Relaxed point defects in ScAl4N5 (R3m)

Each is one defect in a periodic cell, named by the atoms that it adds and removes. Nearby atoms may have rearranged, and its site needn't be the most stable one. Unless it was free, the lattice is the bulk crystal's, which may come from another functional.

One N vacancy (Al48N59Sc12, net moment 1 μB), relaxed in r2SCAN:
119
Lattice="-9.4051 -5.43 0 18.8102 0 0 18.8102 14.4801 12.7119" pbc="T T T"
N 7.85 -2.756 0.012
N 10.96 -2.756 0.012
N -4.695 -2.711 0.009
N -1.538 -2.683 0.012
N 1.538 -2.683 0.012
N 4.695 -2.711 0.009
N 3.092 0.01 0.012
N 6.27 0 0.012
N 9.405 -0.008 0.009
N 12.54 0 0.012
N 15.718 0.01 0.012
Sc 9.405 -3.69 0.884
Sc -6.261 -3.615 0.913
Sc -3.117 -3.606 0.889
Sc 0 -3.63 0.914
Sc 3.117 -3.606 0.889
Sc 6.261 -3.615 0.913
Sc -1.508 -0.871 0.886
Sc 1.508 -0.871 0.886
Sc 4.682 -0.897 0.888
Sc 7.84 -0.927 0.889
Sc 10.97 -0.927 0.889
Sc 14.128 -0.897 0.888
N -3.137 -1.811 2.695
N 0 -1.833 2.699
N 3.137 -1.811 2.695
N 6.27 -1.808 2.696
N 9.405 -1.808 2.695
N 12.54 -1.808 2.696
N 1.587 0.916 2.698
N 4.704 0.904 2.697
N 7.836 0.904 2.697
N 10.974 0.904 2.697
N 14.106 0.904 2.697
N 17.223 0.916 2.698
Al 0 0 3.334
Al 3.136 -0.001 3.382
Al 6.27 0 3.378
Al 9.405 0.001 3.381
Al 12.54 0 3.378
Al 15.674 -0.001 3.382
Al 4.702 2.715 3.382
Al 7.836 2.715 3.382
Al 10.974 2.715 3.382
Al 14.108 2.715 3.382
Al 17.243 2.716 3.38
Al 20.377 2.716 3.38
N 9.405 5.43 5.228
N 4.702 2.715 5.256
N 7.835 2.715 5.256
N 10.975 2.715 5.256
N 14.108 2.715 5.256
N 17.243 2.717 5.253
N 20.377 2.717 5.253
N 12.541 5.428 5.256
N 15.675 5.43 5.254
N 18.81 5.432 5.254
N 21.946 5.43 5.254
N 25.079 5.428 5.256
Al 6.269 3.62 5.873
Al 9.405 3.624 5.862
Al 12.541 3.62 5.873
Al 15.676 3.62 5.87
Al 18.81 3.621 5.867
Al 21.944 3.62 5.87
Al 10.968 6.333 5.86
Al 14.107 6.335 5.872
Al 17.242 6.336 5.87
Al 20.378 6.336 5.87
Al 23.514 6.335 5.872
Al 26.652 6.333 5.86
N 3.134 3.621 7.748
N 9.405 3.62 7.743
N 15.676 3.621 7.748
N 18.81 3.621 7.742
N 7.84 6.335 7.741
N 10.97 6.335 7.741
N 14.106 6.336 7.75
N 17.243 6.334 7.748
N 20.378 6.334 7.748
N 23.514 6.336 7.75
N 6.27 3.62 7.751
N 12.541 3.62 7.751
Al 6.273 5.431 8.367
Al 9.405 5.429 8.364
Al 12.537 5.431 8.367
Al 15.675 5.43 8.367
Al 18.81 5.426 8.365
Al 21.946 5.43 8.367
Al 10.969 8.146 8.363
Al 14.106 8.146 8.37
Al 17.243 8.144 8.367
Al 20.377 8.144 8.367
Al 23.515 8.146 8.37
Al 26.652 8.146 8.363
N 10.971 8.145 10.242
N 14.105 8.148 10.249
N 17.242 8.141 10.248
N 20.378 8.141 10.248
N 23.516 8.148 10.249
N 26.649 8.145 10.242
N 15.68 10.862 10.248
N 18.81 10.858 10.242
N 21.941 10.862 10.248
N 25.079 10.861 10.244
N 28.215 10.858 10.244
N 31.352 10.861 10.244
Al 18.81 9.049 10.862
Al 28.215 9.049 10.902
Al 12.534 9.052 10.862
Al 15.676 9.05 10.864
Al 21.945 9.05 10.864
Al 25.087 9.052 10.862
Al 17.248 11.769 10.862
Al 20.373 11.769 10.862
Al 23.511 11.766 10.862
Al 26.649 11.759 10.862
Al 29.782 11.759 10.862
Al 32.919 11.766 10.862
